Relaxed structures from a DFT study of Cu at the Σ3 (112)[1-10] symmetric tilt grain boundary in fcc Ir

They can include metastable forms and reference structures, such as a clean host or a free molecule. Learned potentials proposed many of the starting structures, and made any amorphous part.

A bicrystal and its third vector (CuIr127), relaxed in r2SCAN:
128
Lattice="5.4376 6.6597 -0.0004 -5.4376 6.6597 -0.0004 0 -0.0015 25.5476" pbc="T T T"
Ir -0.682 1.607 0.541
Ir -3.4 8.262 0.538
Ir -0.682 8.262 0.539
Ir 2.039 8.267 0.541
Ir -4.763 6.097 1.374
Ir -2.041 6.097 1.375
Ir 0.681 6.097 1.373
Ir 3.397 6.096 1.375
Ir -0.68 3.861 2.023
Ir 2.039 3.858 2.003
Ir -0.683 10.518 2.003
Ir 2.036 10.52 2.023
Ir 0.678 1.661 2.838
Ir -2.041 8.323 2.843
Ir 0.678 8.32 2.838
Ir 3.397 8.318 2.843
Ir -3.402 6.097 3.695
Ir -0.679 6.097 3.695
Ir 2.039 6.095 3.702
Ir 4.755 6.095 3.702
Ir -2.041 3.886 4.393
Ir 0.678 3.877 4.394
Ir -2.041 10.537 4.396
Ir 0.678 10.537 4.393
Ir -0.681 1.667 5.218
Ir -3.397 8.328 5.213
Ir -0.685 8.328 5.213
Ir 2.037 8.326 5.218
Ir -4.761 6.112 6.039
Ir -2.041 6.113 6.034
Ir 0.679 6.112 6.038
Ir 3.397 6.1 6.049
Ir -0.68 3.882 6.739
Ir 2.029 3.872 6.748
Ir -0.674 10.532 6.748
Ir 2.035 10.541 6.739
Ir 0.684 1.67 7.563
Ir -2.041 8.329 7.565
Ir 0.671 8.33 7.563
Ir 3.396 8.317 7.564
Ir -3.401 6.116 8.384
Ir -0.681 6.116 8.384
Ir 2.038 6.109 8.39
Ir 4.754 6.109 8.391
Ir -2.041 3.896 9.078
Ir 0.658 3.899 9.076
Cu -2.041 10.545 9.063
Ir 0.697 10.558 9.076
Ir -0.684 1.67 9.937
Ir -3.402 8.328 9.93
Ir -0.681 8.328 9.93
Ir 2.038 8.33 9.936
Ir -4.763 6.137 10.756
Ir -2.041 6.136 10.762
Ir 0.68 6.137 10.756
Ir 3.396 6.136 10.765
Ir -0.678 3.888 11.401
Ir 2.046 3.913 11.371
Ir 2.032 10.547 11.4
Ir -0.691 10.572 11.371
Ir 0.678 1.73 12.23
Ir -2.042 8.397 12.221
Ir 0.676 8.39 12.23
Ir 3.396 8.384 12.227
Ir 0.683 5.049 13.299
Ir -2.042 5.055 13.305
Ir 3.396 5.057 13.295
Ir 0.672 11.709 13.299
Ir -3.403 7.217 14.134
Ir -0.68 7.217 14.134
Ir 2.038 7.223 14.143
Ir 4.755 7.223 14.143
Ir -2.041 2.798 14.77
Ir 0.679 2.798 14.777
Ir -2.041 9.457 14.773
Ir 0.676 9.458 14.777
Ir -3.401 4.995 15.604
Ir -0.681 4.995 15.604
Ir 2.037 4.993 15.604
Ir -0.683 11.653 15.604
Ir -4.759 7.221 16.462
Ir -2.041 7.219 16.463
Ir 0.676 7.221 16.462
Ir 3.396 7.219 16.463
Ir -0.682 2.779 17.156
Ir 2.038 2.777 17.155
Ir -0.683 9.437 17.155
Ir 2.037 9.439 17.156
Ir -2.041 4.99 17.982
Ir 0.678 4.989 17.979
Ir 3.396 4.99 17.98
Ir 0.677 11.649 17.979
Ir -3.401 7.205 18.801
Ir -0.682 7.205 18.801
Ir 2.037 7.206 18.801
Ir 4.756 7.206 18.801
Ir -2.041 2.78 19.51
Ir 0.678 2.779 19.51
Ir -2.041 9.439 19.51
Ir 0.678 9.438 19.51
Ir -3.401 4.995 20.329
Ir -0.681 4.995 20.329
Ir 2.037 4.995 20.33
Ir -0.682 11.654 20.33
Ir -4.759 7.206 21.155
Ir -2.041 7.206 21.157
Ir 0.677 7.206 21.156
Ir 3.397 7.205 21.156
Ir -0.681 2.764 21.848
Ir 2.037 2.764 21.847
Ir -0.681 9.424 21.847
Ir 2.037 9.423 21.847
Ir -2.041 4.989 22.707
Ir 0.677 4.99 22.705
Ir 3.397 4.989 22.705
Ir 0.679 11.65 22.705
Ir -3.4 7.187 23.539
Ir -0.681 7.187 23.539
Ir 2.038 7.188 23.539
Ir 4.756 7.188 23.539
Ir -2.041 2.764 24.173
Ir 0.678 2.764 24.172
Ir -2.041 9.425 24.172
Ir 0.678 9.424 24.172
Ir -3.401 4.932 25.009
Ir -0.68 4.932 25.009
Ir 2.038 4.932 25.006
Ir -0.682 11.592 25.006

A bicrystal and its third vector (CuIr63), relaxed in r2SCAN:
64
Lattice="5.4376 0 -0.0001 2.7188 6.6597 0.0004 -0.0006 0.0019 25.5241" pbc="T T T"
Ir 2.039 1.605 0.546
Ir 4.759 1.605 0.546
Ir 3.399 6.098 1.376
Ir 6.118 6.097 1.378
Ir 2.041 3.859 2.023
Ir 4.756 3.859 2.023
Ir 0.68 1.659 2.847
Ir 3.399 1.659 2.847
Ir 4.76 6.096 3.7
Ir 7.476 6.096 3.7
Ir 3.399 3.888 4.413
Ir 6.118 3.874 4.389
Ir 2.04 1.668 5.22
Ir 4.758 1.668 5.22
Ir 3.399 6.11 6.045
Ir 6.118 6.104 6.048
Ir 2.034 3.877 6.749
Ir 4.765 3.877 6.749
Ir 0.68 1.662 7.57
Ir 3.399 1.684 7.566
Ir 4.758 6.111 8.384
Ir 7.478 6.111 8.384
Ir 3.399 3.902 9.074
Cu 6.118 3.89 9.062
Ir 2.047 1.673 9.926
Ir 4.751 1.672 9.926
Ir 3.399 6.123 10.736
Ir 6.118 6.16 10.755
Ir 2.022 3.908 11.368
Ir 4.775 3.908 11.369
Ir 3.398 1.733 12.218
Ir 6.117 1.746 12.206
Ir 3.398 5.054 13.274
Ir 6.117 5.071 13.281
Ir 2.033 0.567 14.121
Ir 4.763 0.567 14.121
Ir 3.398 2.806 14.761
Ir 6.116 2.808 14.754
Ir 4.757 5.002 15.585
Ir 7.476 5.002 15.585
Ir 0.679 0.567 16.444
Ir 3.398 0.569 16.444
Ir 2.037 2.786 17.137
Ir 4.758 2.786 17.137
Ir 3.398 4.997 17.96
Ir 6.116 4.998 17.963
Ir 2.039 0.554 18.783
Ir 4.756 0.554 18.783
Ir 3.398 2.787 19.491
Ir 6.117 2.787 19.493
Ir 4.757 5.002 20.31
Ir 7.477 5.002 20.31
Ir 0.679 0.554 21.137
Ir 3.398 0.553 21.139
Ir 2.039 2.771 21.83
Ir 4.757 2.771 21.83
Ir 3.398 4.997 22.686
Ir 6.117 4.996 22.687
Ir 2.039 0.535 23.521
Ir 4.757 0.535 23.521
Ir 3.398 2.773 24.156
Ir 6.117 2.772 24.154
Ir 2.038 4.939 24.989
Ir 4.757 4.939 24.989

A bicrystal and its third vector (CuIr31), relaxed in r2SCAN:
32
Lattice="2.7188 0 -0.0001 0 6.6597 0.0008 -0.0008 0.003 25.4588" pbc="T T T"
Ir 2.037 1.595 0.552
Ir 0.677 6.088 1.385
Ir 2.036 3.847 2.039
Ir 0.677 1.647 2.852
Ir 2.036 6.085 3.706
Ir 0.677 3.872 4.414
Ir 2.036 1.656 5.221
Ir 0.677 6.094 6.063
Ir 2.037 3.864 6.745
Ir 0.677 1.667 7.562
Ir 2.036 6.111 8.392
Cu 0.677 3.904 9.026
Ir 2.037 1.696 9.903
Ir 0.677 6.207 10.739
Ir 2.037 3.964 11.279
Ir 0.677 1.799 12.173
Ir 0.677 5.058 13.212
Ir 2.036 0.568 14.054
Ir 0.677 2.808 14.713
Ir 2.036 4.999 15.528
Ir 0.676 0.565 16.381
Ir 2.036 2.783 17.084
Ir 0.677 4.996 17.904
Ir 2.036 0.552 18.723
Ir 0.677 2.785 19.439
Ir 2.036 5 20.25
Ir 0.677 0.552 21.08
Ir 2.036 2.77 21.774
Ir 0.676 4.995 22.628
Ir 2.036 0.533 23.461
Ir 0.676 2.771 24.099
Ir 2.035 4.938 24.932
